Relaxed structures from a DFT study of WF6 adsorbed on bare RuAl(110)

They can include metastable forms and reference structures, such as a clean host or a free molecule. Learned potentials proposed many of the starting structures, and made any amorphous part.

A slab (Al32F6Ru32W), relaxed in r2SCAN+rVV10 with the first 32 atoms held:
71
Lattice="11.9071 0 0 -5.9535 8.4196 0 0 0 27" pbc="T T F"
Al 1.488 0 5
Al 4.465 0 5
Al 7.442 0 5
Al 10.419 0 5
Ru 0 2.105 5
Ru 2.977 2.105 5
Ru 5.954 2.105 5
Ru 8.93 2.105 5
Al -1.488 4.21 5
Al 1.488 4.21 5
Al 4.465 4.21 5
Al 7.442 4.21 5
Ru -2.977 6.315 5
Ru 0 6.315 5
Ru 2.977 6.315 5
Ru 5.954 6.315 5
Ru 0 0 7.105
Ru 2.977 0 7.105
Ru 5.954 0 7.105
Ru 8.93 0 7.105
Al -1.488 2.105 7.105
Al 1.488 2.105 7.105
Al 4.465 2.105 7.105
Al 7.442 2.105 7.105
Ru -2.977 4.21 7.105
Ru 0 4.21 7.105
Ru 2.977 4.21 7.105
Ru 5.954 4.21 7.105
Al -4.465 6.315 7.105
Al -1.488 6.315 7.105
Al 1.488 6.315 7.105
Al 4.465 6.315 7.105
Al -1.571 4.202 9.092
Al 1.573 4.221 9.145
Al 4.456 0.013 9.174
Al 10.424 0 9.175
Ru 2.961 2.105 9.214
Ru 5.956 2.1 9.189
Ru 8.922 2.091 9.177
Al 4.469 4.205 9.203
Al 7.44 4.21 9.201
Ru -2.962 6.323 9.218
Ru 2.983 6.318 9.199
Ru 5.96 6.311 9.186
Al -4.456 8.404 9.176
Al 1.496 8.414 9.174
Ru 0.034 2.104 9.27
Ru -0.018 6.325 9.309
Ru -0.027 4.203 11.095
Ru 5.952 0.094 11.244
Ru 8.944 0.046 11.262
Al 4.446 2.132 11.281
Al 10.411 2.063 11.277
Al 7.458 2.151 11.296
Ru -2.925 4.174 11.257
Ru 2.97 4.204 11.338
Ru 5.956 4.209 11.282
Al 4.463 6.295 11.271
Al 7.461 6.266 11.295
Al 1.534 6.39 11.323
Ru -2.976 8.405 11.265
Ru 5.963 8.352 11.258
Al 1.495 2.044 11.469
Al -1.503 6.345 11.528
F 1.283 6.304 13.103
F -1.156 5.817 13.218
F 1.187 2.318 13.297
W 0.569 4.313 13.377
F 2.499 4.254 13.559
F -0.878 3.334 14.012
F 0.457 5.144 15.068

A slab (Al32F6Ru32W), relaxed in r2SCAN+rVV10 with the first 32 atoms held:
71
Lattice="11.9071 0 0 -5.9535 8.4196 0 0 0 27" pbc="T T F"
Al 1.488 0 5
Al 4.465 0 5
Al 7.442 0 5
Al 10.419 0 5
Ru 0 2.105 5
Ru 2.977 2.105 5
Ru 5.954 2.105 5
Ru 8.93 2.105 5
Al -1.488 4.21 5
Al 1.488 4.21 5
Al 4.465 4.21 5
Al 7.442 4.21 5
Ru -2.977 6.315 5
Ru 0 6.315 5
Ru 2.977 6.315 5
Ru 5.954 6.315 5
Ru 0 0 7.105
Ru 2.977 0 7.105
Ru 5.954 0 7.105
Ru 8.93 0 7.105
Al -1.488 2.105 7.105
Al 1.488 2.105 7.105
Al 4.465 2.105 7.105
Al 7.442 2.105 7.105
Ru -2.977 4.21 7.105
Ru 0 4.21 7.105
Ru 2.977 4.21 7.105
Ru 5.954 4.21 7.105
Al -4.465 6.315 7.105
Al -1.488 6.315 7.105
Al 1.488 6.315 7.105
Al 4.465 6.315 7.105
Al 4.349 0 9.076
Al 1.617 8.418 9.094
Al 1.47 0.001 9.19
Al 10.423 0 9.213
Ru 0 2.107 9.186
Ru 2.984 2.12 9.211
Ru 8.928 2.113 9.207
Al -1.489 4.204 9.164
Al 1.496 4.2 9.18
Al 4.464 4.219 9.165
Al 7.45 4.215 9.181
Ru -2.972 6.301 9.214
Ru 2.974 6.304 9.205
Ru 5.955 6.313 9.186
Ru 5.95 2.115 9.328
Ru 0.002 6.305 9.326
Ru 5.986 0.004 10.935
Ru -2.982 8.417 11.22
Ru 0.008 -0.001 11.291
Ru 8.89 0.005 11.332
Al 1.488 2.083 11.296
Al 10.403 2.07 11.28
Ru -0.018 4.141 11.254
Ru 3.02 4.157 11.268
Ru -2.931 4.267 11.263
Ru 5.925 4.281 11.253
Al -4.468 6.333 11.303
Al 4.445 6.357 11.278
Al 7.497 2.232 11.43
Al 1.548 6.198 11.426
Al 4.464 2.072 11.519
Al -1.481 6.348 11.52
W 6.514 0.002 13.208
F 4.796 1.342 13.199
F -1.15 7.078 13.202
F 7.128 1.961 13.266
F 1.184 6.466 13.264
F 8.414 0.005 13.564
F 5.919 0.004 15

A slab (Al32F6Ru32W), relaxed in r2SCAN+rVV10 with the first 32 atoms held:
71
Lattice="11.9071 0 0 -5.9535 8.4196 0 0 0 27" pbc="T T F"
Al 1.488 0 5
Al 4.465 0 5
Al 7.442 0 5
Al 10.419 0 5
Ru 0 2.105 5
Ru 2.977 2.105 5
Ru 5.954 2.105 5
Ru 8.93 2.105 5
Al -1.488 4.21 5
Al 1.488 4.21 5
Al 4.465 4.21 5
Al 7.442 4.21 5
Ru -2.977 6.315 5
Ru 0 6.315 5
Ru 2.977 6.315 5
Ru 5.954 6.315 5
Ru 0 0 7.105
Ru 2.977 0 7.105
Ru 5.954 0 7.105
Ru 8.93 0 7.105
Al -1.488 2.105 7.105
Al 1.488 2.105 7.105
Al 4.465 2.105 7.105
Al 7.442 2.105 7.105
Ru -2.977 4.21 7.105
Ru 0 4.21 7.105
Ru 2.977 4.21 7.105
Ru 5.954 4.21 7.105
Al -4.465 6.315 7.105
Al -1.488 6.315 7.105
Al 1.488 6.315 7.105
Al 4.465 6.315 7.105
Al 4.472 0.001 9.19
Al 7.445 0.006 9.167
Al 10.414 0 9.191
Ru 0.003 2.103 9.188
Ru 2.974 2.102 9.187
Ru 5.956 2.11 9.182
Ru 8.93 2.112 9.183
Al -1.469 4.218 9.201
Al 4.446 4.215 9.202
Al 7.443 4.213 9.199
Ru -2.974 6.312 9.191
Ru 0 6.312 9.214
Ru 2.977 6.309 9.212
Ru 5.951 6.308 9.19
Al -4.467 8.404 9.18
Al 1.488 4.214 9.263
Al 1.487 2.059 11.2
Al 1.488 6.273 11.233
Ru 5.989 0.074 11.257
Ru 8.894 0.073 11.258
Al 4.467 2.066 11.252
Al 10.421 2.06 11.259
Al 7.441 2.186 11.287
Ru -2.933 4.201 11.276
Ru 5.909 4.207 11.28
Al -1.474 6.316 11.279
Al 4.447 6.324 11.277
Al 7.446 6.255 11.295
Ru -2.992 8.387 11.273
Ru 5.973 8.383 11.274
Ru 0.001 4.218 11.457
Ru 2.976 4.221 11.461
F 1.474 6.826 12.939
F 0.129 3.366 13.436
F 2.853 3.374 13.436
W 1.486 4.78 13.785
F 0.075 5.713 14.528
F 2.893 5.723 14.522
F 1.492 3.791 15.371

A slab (Al32F6Ru32W), relaxed in r2SCAN+rVV10 with the first 32 atoms held:
71
Lattice="11.9071 0 0 -5.9535 8.4196 0 0 0 27" pbc="T T F"
Al 1.488 0 5
Al 4.465 0 5
Al 7.442 0 5
Al 10.419 0 5
Ru 0 2.105 5
Ru 2.977 2.105 5
Ru 5.954 2.105 5
Ru 8.93 2.105 5
Al -1.488 4.21 5
Al 1.488 4.21 5
Al 4.465 4.21 5
Al 7.442 4.21 5
Ru -2.977 6.315 5
Ru 0 6.315 5
Ru 2.977 6.315 5
Ru 5.954 6.315 5
Ru 0 0 7.105
Ru 2.977 0 7.105
Ru 5.954 0 7.105
Ru 8.93 0 7.105
Al -1.488 2.105 7.105
Al 1.488 2.105 7.105
Al 4.465 2.105 7.105
Al 7.442 2.105 7.105
Ru -2.977 4.21 7.105
Ru 0 4.21 7.105
Ru 2.977 4.21 7.105
Ru 5.954 4.21 7.105
Al -4.465 6.315 7.105
Al -1.488 6.315 7.105
Al 1.488 6.315 7.105
Al 4.465 6.315 7.105
Al 4.456 -0.001 9.177
Al 7.445 0.013 9.175
Ru 5.945 2.106 9.195
Ru 8.944 2.105 9.214
Al -1.503 4.194 9.194
Al 1.51 4.212 9.151
Al 4.458 4.202 9.163
Al 7.451 4.189 9.197
Ru -2.977 6.291 9.171
Ru 0.007 6.323 9.189
Ru 2.971 6.321 9.19
Ru 5.948 6.298 9.173
Al -4.46 8.392 9.158
Al 4.462 8.408 9.176
Ru 0.013 2.084 9.326
Ru 2.959 2.1 9.28
Ru 5.917 4.187 11.244
Ru 3.013 4.361 11.229
Al 7.426 6.235 11.235
Al -1.469 6.351 11.219
Ru -2.992 8.296 11.225
Ru -5.897 8.359 11.235
Ru 5.951 0.052 11.261
Al 7.447 2.124 11.281
Ru -2.972 4.229 11.343
Al 1.465 6.353 11.29
Al 4.507 6.365 11.259
Ru 2.955 8.394 11.261
Al 10.372 2.045 11.408
Al 4.442 2.09 11.362
Ru 0.001 4.246 11.36
Al 1.577 2.251 11.527
F 3.186 2.462 12.699
F 1.009 1.16 12.795
F -1.447 2.158 13.358
W -0.718 4.02 13.514
F -2.603 4.4 13.628
F -0.452 5.68 14.3
F 0.647 3.277 14.493

A slab (Al32F6Ru32W), relaxed in r2SCAN+rVV10 with the first 32 atoms held:
71
Lattice="11.9071 0 0 -5.9535 8.4196 0 0 0 27" pbc="T T F"
Al 1.488 0 5
Al 4.465 0 5
Al 7.442 0 5
Al 10.419 0 5
Ru 0 2.105 5
Ru 2.977 2.105 5
Ru 5.954 2.105 5
Ru 8.93 2.105 5
Al -1.488 4.21 5
Al 1.488 4.21 5
Al 4.465 4.21 5
Al 7.442 4.21 5
Ru -2.977 6.315 5
Ru 0 6.315 5
Ru 2.977 6.315 5
Ru 5.954 6.315 5
Ru 0 0 7.105
Ru 2.977 0 7.105
Ru 5.954 0 7.105
Ru 8.93 0 7.105
Al -1.488 2.105 7.105
Al 1.488 2.105 7.105
Al 4.465 2.105 7.105
Al 7.442 2.105 7.105
Ru -2.977 4.21 7.105
Ru 0 4.21 7.105
Ru 2.977 4.21 7.105
Ru 5.954 4.21 7.105
Al -4.465 6.315 7.105
Al -1.488 6.315 7.105
Al 1.488 6.315 7.105
Al 4.465 6.315 7.105
Al 1.47 0.005 9.154
Ru 0.008 2.112 9.187
Ru 2.972 2.114 9.19
Ru 5.954 2.084 9.173
Ru 8.934 2.089 9.168
Al -1.487 4.196 9.179
Al 1.485 4.225 9.177
Al 4.474 4.212 9.182
Al 7.438 4.185 9.152
Ru -0.015 6.312 9.214
Ru 2.986 6.319 9.198
Al -1.474 8.406 9.194
Al 1.477 8.4 9.197
Al 4.472 8.418 9.159
Ru -2.989 6.296 9.322
Ru 5.972 6.314 9.281
Ru -0.045 0.15 11.23
Al 7.468 2.011 11.232
Al 4.448 2.155 11.227
Al 10.368 2.155 11.248
Ru 5.992 4.085 11.222
Ru 8.864 4.148 11.238
Ru 3.02 8.382 11.24
Ru 5.945 0.022 11.342
Al 1.511 2.139 11.287
Ru 0.02 4.18 11.264
Ru 2.97 4.261 11.263
Al 1.477 6.332 11.286
Ru 2.981 0.044 11.366
Al -1.441 6.254 11.406
Al 4.495 6.277 11.368
Al -4.549 6.477 11.528
F 5.74 6.676 12.702
F 7.911 5.373 12.793
F -1.527 6.361 13.354
W -2.248 8.226 13.518
F 5.589 0.181 13.636
F 3.435 1.462 14.311
F -3.609 7.476 14.497

A slab (Al32F6Ru32W), relaxed in rev-vdW-DF2 with the first 32 atoms held:
71
Lattice="11.9714 0 0 -5.9857 8.465 0 0 0 27.1458" pbc="T T F"
Al 1.496 0 5.027
Al 4.489 0 5.027
Al 7.482 0 5.027
Al 10.475 0 5.027
Ru 0 2.116 5.027
Ru 2.993 2.116 5.027
Ru 5.986 2.116 5.027
Ru 8.978 2.116 5.027
Al -1.496 4.233 5.027
Al 1.496 4.233 5.027
Al 4.489 4.233 5.027
Al 7.482 4.233 5.027
Ru -2.993 6.349 5.027
Ru 0 6.349 5.027
Ru 2.993 6.349 5.027
Ru 5.986 6.349 5.027
Ru 0 0 7.143
Ru 2.993 0 7.143
Ru 5.986 0 7.143
Ru 8.978 0 7.143
Al -1.496 2.116 7.143
Al 1.496 2.116 7.143
Al 4.489 2.116 7.143
Al 7.482 2.116 7.143
Ru -2.993 4.233 7.143
Ru 0 4.233 7.143
Ru 2.993 4.233 7.143
Ru 5.986 4.233 7.143
Al -4.489 6.349 7.143
Al -1.496 6.349 7.143
Al 1.496 6.349 7.143
Al 4.489 6.349 7.143
Al -1.596 8.462 9.127
Al 1.618 8.462 9.144
Al 1.472 0 9.219
Ru 0.001 2.115 9.235
Al -1.497 4.226 9.195
Al 1.505 4.223 9.226
Al 4.487 4.239 9.196
Al 7.49 4.234 9.226
Ru 5.987 6.348 9.235
Ru 2.998 2.125 9.264
Ru 8.976 2.123 9.257
Ru -2.99 6.337 9.267
Ru 2.991 6.338 9.255
Al 4.488 8.464 9.26
Ru 5.981 2.123 9.389
Ru 0.001 6.338 9.385
Ru 6.031 0.001 11.01
Ru -3.028 8.461 11.246
Ru -0.043 4.178 11.289
Ru 3.062 4.165 11.304
Ru -2.922 4.298 11.3
Ru 5.936 4.284 11.287
Ru -5.965 8.463 11.331
Ru 8.93 0.002 11.386
Al 1.488 2.119 11.388
Al 10.459 2.07 11.362
Al 7.469 6.339 11.395
Al 4.471 6.395 11.361
Al 7.547 2.26 11.515
Al 1.566 6.207 11.509
Al 4.491 2.045 11.638
Al -1.487 6.415 11.631
F 4.863 1.341 13.332
F -1.116 7.119 13.33
W 0.611 8.463 13.309
F 7.209 1.971 13.371
F 1.23 6.491 13.366
F 8.513 -0.001 13.654
F 0.057 8.461 15.128

A slab (Al32F6Ru32W), relaxed in vdW-DF2 with the first 32 atoms held:
71
Lattice="12.2309 0 0 -6.1155 8.6486 0 0 0 27.7344" pbc="T T F"
Al 1.528 0 5.136
Al 4.586 0 5.136
Al 7.644 0 5.136
Al 10.702 0 5.136
Ru 0 2.162 5.136
Ru 3.058 2.162 5.136
Ru 6.116 2.162 5.136
Ru 9.173 2.162 5.136
Al -1.529 4.324 5.136
Al 1.529 4.324 5.136
Al 4.586 4.324 5.136
Al 7.644 4.324 5.136
Ru -3.058 6.487 5.136
Ru 0 6.487 5.136
Ru 3.058 6.487 5.136
Ru 6.116 6.487 5.136
Ru 0 0 7.298
Ru 3.058 0 7.298
Ru 6.116 0 7.298
Ru 9.173 0 7.298
Al -1.528 2.162 7.298
Al 1.529 2.162 7.298
Al 4.586 2.162 7.298
Al 7.644 2.162 7.298
Ru -3.058 4.324 7.298
Ru 0 4.324 7.298
Ru 3.058 4.324 7.298
Ru 6.116 4.324 7.298
Al -4.586 6.487 7.298
Al -1.528 6.487 7.298
Al 1.529 6.487 7.298
Al 4.586 6.487 7.298
Al 4.49 0 9.324
Al 1.654 8.647 9.339
Al 1.498 0.001 9.414
Ru 0 2.163 9.426
Al -1.533 4.321 9.391
Al 1.54 4.314 9.422
Al 4.581 4.331 9.395
Al 7.656 4.33 9.421
Ru 6.116 6.487 9.426
Al 10.706 0 9.452
Ru 3.06 2.17 9.452
Ru 9.17 2.17 9.451
Ru -3.057 6.481 9.455
Ru 3.055 6.478 9.45
Ru 6.112 2.171 9.62
Ru 0.003 6.478 9.618
Ru 6.176 0.004 11.279
Ru 3.01 0.003 11.481
Ru -0.042 4.259 11.533
Ru 6.07 4.394 11.532
Ru 0.017 0 11.58
Ru 9.149 0.003 11.603
Al 10.686 2.117 11.6
Al 1.516 2.169 11.627
Ru 3.126 4.255 11.557
Ru -2.986 4.397 11.55
Al 4.568 6.535 11.599
Al 7.632 6.48 11.633
Al 7.725 2.339 11.784
Al 1.613 6.316 11.782
Al 4.562 2.105 11.904
Al -1.55 6.549 11.897
W 6.712 0.003 13.63
F 4.932 1.418 13.594
F 7.35 2.028 13.633
F 1.238 6.628 13.63
F -1.183 7.233 13.59
F 8.641 0.004 13.992
F -0.083 8.645 15.444

A slab (Al32F6Ru32W), relaxed in rev-vdW-DF2 with the first 32 atoms held:
71
Lattice="11.9714 0 0 -5.9857 8.465 0 0 0 27.1458" pbc="T T F"
Al 1.496 0 5.027
Al 4.489 0 5.027
Al 7.482 0 5.027
Al 10.475 0 5.027
Ru 0 2.116 5.027
Ru 2.993 2.116 5.027
Ru 5.986 2.116 5.027
Ru 8.978 2.116 5.027
Al -1.496 4.233 5.027
Al 1.496 4.233 5.027
Al 4.489 4.233 5.027
Al 7.482 4.233 5.027
Ru -2.993 6.349 5.027
Ru 0 6.349 5.027
Ru 2.993 6.349 5.027
Ru 5.986 6.349 5.027
Ru 0 0 7.143
Ru 2.993 0 7.143
Ru 5.986 0 7.143
Ru 8.978 0 7.143
Al -1.496 2.116 7.143
Al 1.496 2.116 7.143
Al 4.489 2.116 7.143
Al 7.482 2.116 7.143
Ru -2.993 4.233 7.143
Ru 0 4.233 7.143
Ru 2.993 4.233 7.143
Ru 5.986 4.233 7.143
Al -4.489 6.349 7.143
Al -1.496 6.349 7.143
Al 1.496 6.349 7.143
Al 4.489 6.349 7.143
Al 4.489 0.003 9.208
Al 7.488 0.006 9.217
Ru 5.982 2.116 9.243
Al -1.506 4.218 9.243
Al 1.494 4.224 9.194
Al 4.499 4.217 9.194
Al 7.492 4.218 9.242
Ru -2.993 6.333 9.219
Ru 5.98 6.34 9.228
Ru 0.006 6.353 9.236
Al -4.487 8.446 9.191
Al 4.481 8.453 9.226
Ru 2.974 2.116 9.345
Ru 8.99 2.118 9.264
Ru 2.989 6.337 9.25
Ru 0.01 2.097 9.376
Ru 3.028 4.419 11.241
Ru -2.994 8.357 11.245
Ru 5.97 0.065 11.298
Ru 5.941 4.226 11.292
Al 7.478 6.276 11.324
Al -1.475 6.383 11.295
Ru -5.907 8.418 11.275
Ru 2.957 8.453 11.306
Al 7.481 2.147 11.373
Ru -2.987 4.244 11.374
Ru -0.005 4.267 11.434
Al 1.445 6.405 11.387
Al 4.544 6.434 11.366
Al 4.468 2.13 11.453
Al 10.432 2.052 11.497
Al 1.59 2.272 11.648
F 3.197 2.404 12.813
F 0.933 1.188 12.903
F -1.503 2.215 13.483
W -0.748 4.077 13.609
F -2.629 4.523 13.704
F -0.438 5.764 14.359
F 0.627 3.344 14.605

A slab (Al32F6Ru32W), relaxed in vdW-DF2 with the first 32 atoms held:
71
Lattice="12.2309 0 0 -6.1155 8.6486 0 0 0 27.7344" pbc="T T F"
Al 1.528 0 5.136
Al 4.586 0 5.136
Al 7.644 0 5.136
Al 10.702 0 5.136
Ru 0 2.162 5.136
Ru 3.058 2.162 5.136
Ru 6.116 2.162 5.136
Ru 9.173 2.162 5.136
Al -1.529 4.324 5.136
Al 1.529 4.324 5.136
Al 4.586 4.324 5.136
Al 7.644 4.324 5.136
Ru -3.058 6.487 5.136
Ru 0 6.487 5.136
Ru 3.058 6.487 5.136
Ru 6.116 6.487 5.136
Ru 0 0 7.298
Ru 3.058 0 7.298
Ru 6.116 0 7.298
Ru 9.173 0 7.298
Al -1.528 2.162 7.298
Al 1.529 2.162 7.298
Al 4.586 2.162 7.298
Al 7.644 2.162 7.298
Ru -3.058 4.324 7.298
Ru 0 4.324 7.298
Ru 3.058 4.324 7.298
Ru 6.116 4.324 7.298
Al -4.586 6.487 7.298
Al -1.528 6.487 7.298
Al 1.529 6.487 7.298
Al 4.586 6.487 7.298
Al 7.655 0.003 9.42
Ru 6.114 2.152 9.433
Al 1.503 4.298 9.39
Al 4.612 4.288 9.383
Al 7.65 4.303 9.439
Ru -3.058 6.459 9.404
Ru 0.012 6.482 9.431
Ru 3.053 6.464 9.445
Ru 6.107 6.474 9.416
Al -4.58 8.623 9.387
Al -1.533 8.642 9.404
Al 4.576 8.631 9.422
Ru 9.188 2.164 9.458
Al -1.524 4.306 9.452
Ru 0.004 2.143 9.592
Ru 3.034 2.16 9.583
Ru 6.088 0.079 11.545
Ru 6.073 4.316 11.542
Ru 3.093 4.603 11.457
Al -1.506 6.518 11.517
Ru -3.053 8.504 11.496
Ru -6.036 8.595 11.514
Al 7.648 2.188 11.616
Ru -3.058 4.338 11.59
Al 7.638 6.404 11.555
Al 4.682 6.599 11.626
Ru 3.032 8.637 11.555
Al 4.578 2.195 11.717
Al 1.448 6.59 11.653
Al 10.652 2.103 11.77
Ru -0.002 4.39 11.794
Al 1.688 2.417 11.947
F 1.036 1.244 13.12
F 3.33 2.418 13.094
F -1.496 2.263 13.743
W -0.667 4.148 14.022
F -2.555 4.647 14.076
F -0.257 5.827 14.816
F 0.731 3.302 14.962
